Relaxed structures: Fm-3m CoO(100) on R-3m CuCrO2(1-102)

1 cell of CoO(100) on 1 of CuCrO2(1-102), with [011] along [11-20]; the film is strained by +0.1% and −0.4% in the plane and +0.4% along its normal. The learned potential PET-MAD placed the film on the substrate, for up to three pairs of terminations. DFT then relaxed up to 6 Å on each side of the interface, with the rest of the substrate held and the rest of the film rigid, and the same atoms of each slab alone.

The interface (22 Co, 8 Cr, 8 Cu and 38 O atoms), relaxed in r2SCAN+rVV10:
76
Lattice="2.9692 0 0 0 5.962 0 0 0 56" pbc="T T F"
O 0.002 3.904 7.583
Cr 1.486 2.896 8.172
Cu 0.001 5.671 8.153
O 2.968 1.534 8.547
O 1.485 3.154 10.089
Cr 2.968 1.928 10.53
Cu 1.486 4.929 10.582
O 1.484 0.74 11.063
O 0 2.414 12.474
Cr 1.485 1.199 12.989
Cu 0 4.18 12.989
O 0 5.946 13.504
O 1.485 1.718 14.906
Cr 0 0.502 15.421
Cu 1.485 3.484 15.421
O 1.485 5.25 15.935
O 0 1.021 17.338
Cu 0 2.787 17.852
Cr 1.485 5.768 17.852
O 0 4.553 18.367
O 1.485 0.324 19.77
Cu 1.485 2.09 20.284
Cr 0 5.071 20.284
O 1.485 3.855 20.788
O 0.001 5.537 22.205
Cu 0.001 1.344 22.682
Cr 1.485 4.315 22.711
O 0.001 3.11 23.185
O 1.486 4.734 24.675
Cu 1.486 0.572 24.881
Cr 0.001 3.484 25.135
O 1.486 2.288 25.452
O 0.002 3.801 27.171
Co 1.487 5.229 27.347
Co 1.487 2.123 27.411
O 0.002 0.669 27.546
Co 0.003 0.682 29.546
O 1.487 2.23 29.489
Co 0.003 3.684 29.483
O 1.488 5.125 29.526
O 0.003 0.697 31.618
Co 1.488 2.192 31.617
O 0.004 3.67 31.632
Co 1.488 5.155 31.626
Co 0.004 0.7 33.735
O 1.488 2.19 33.735
Co 0.004 3.681 33.735
O 1.488 5.171 33.735
O 0.004 0.703 35.85
Co 1.488 2.194 35.85
O 0.004 3.684 35.85
Co 1.488 5.175 35.85
Co 0.004 0.707 37.965
O 1.488 2.198 37.965
Co 0.004 3.688 37.965
O 1.488 5.179 37.965
O 0.004 0.711 40.08
Co 1.488 2.201 40.08
O 0.004 3.692 40.08
Co 1.488 5.182 40.08
Co 0.004 0.715 42.195
O 1.488 2.205 42.195
Co 0.004 3.696 42.195
O 1.488 5.186 42.195
O 0.003 0.714 44.273
Co 1.487 2.205 44.29
O 0.003 3.695 44.273
Co 1.487 5.186 44.289
Co 0.001 0.714 46.379
O 1.486 2.204 46.361
Co 0.001 3.695 46.379
O 1.486 5.186 46.359
O 0.001 0.714 48.479
Co 1.485 2.205 48.461
O 0.001 3.695 48.478
Co 1.486 5.185 48.461

The strained slab of Fm-3m CoO(100) alone (22 Co and 22 O atoms), relaxed in r2SCAN+rVV10:
44
Lattice="2.9692 0 0 0 5.962 0 0 0 34.56" pbc="T T F"
O 0.003 0.664 6.734
O 0.003 3.645 6.734
Co 1.488 2.135 6.755
Co 1.488 5.116 6.755
Co 0.004 0.679 8.834
Co 0.004 3.66 8.834
O 1.488 2.173 8.853
O 1.488 5.154 8.853
O 0.004 0.675 10.949
Co 1.489 2.166 10.948
O 0.004 3.656 10.949
Co 1.489 5.147 10.948
Co 0.006 0.673 13.049
O 1.49 2.164 13.049
Co 0.006 3.654 13.049
O 1.49 5.145 13.049
O 0.006 0.677 15.165
Co 1.49 2.168 15.165
O 0.006 3.658 15.165
Co 1.49 5.149 15.165
Co 0.006 0.681 17.28
O 1.49 2.171 17.28
Co 0.006 3.662 17.28
O 1.49 5.153 17.28
O 0.006 0.685 19.395
Co 1.49 2.175 19.395
O 0.006 3.666 19.395
Co 1.49 5.156 19.395
Co 0.006 0.689 21.51
O 1.49 2.179 21.51
Co 0.006 3.67 21.51
O 1.49 5.16 21.51
O 0.005 0.688 23.587
Co 1.489 2.179 23.604
O 0.004 3.669 23.587
Co 1.489 5.16 23.604
Co 0.003 0.688 25.693
O 1.488 2.178 25.675
Co 0.003 3.669 25.693
O 1.488 5.159 25.674
O 0.003 0.688 27.793
Co 1.487 2.179 27.776
O 0.003 3.669 27.793
Co 1.488 5.159 27.775
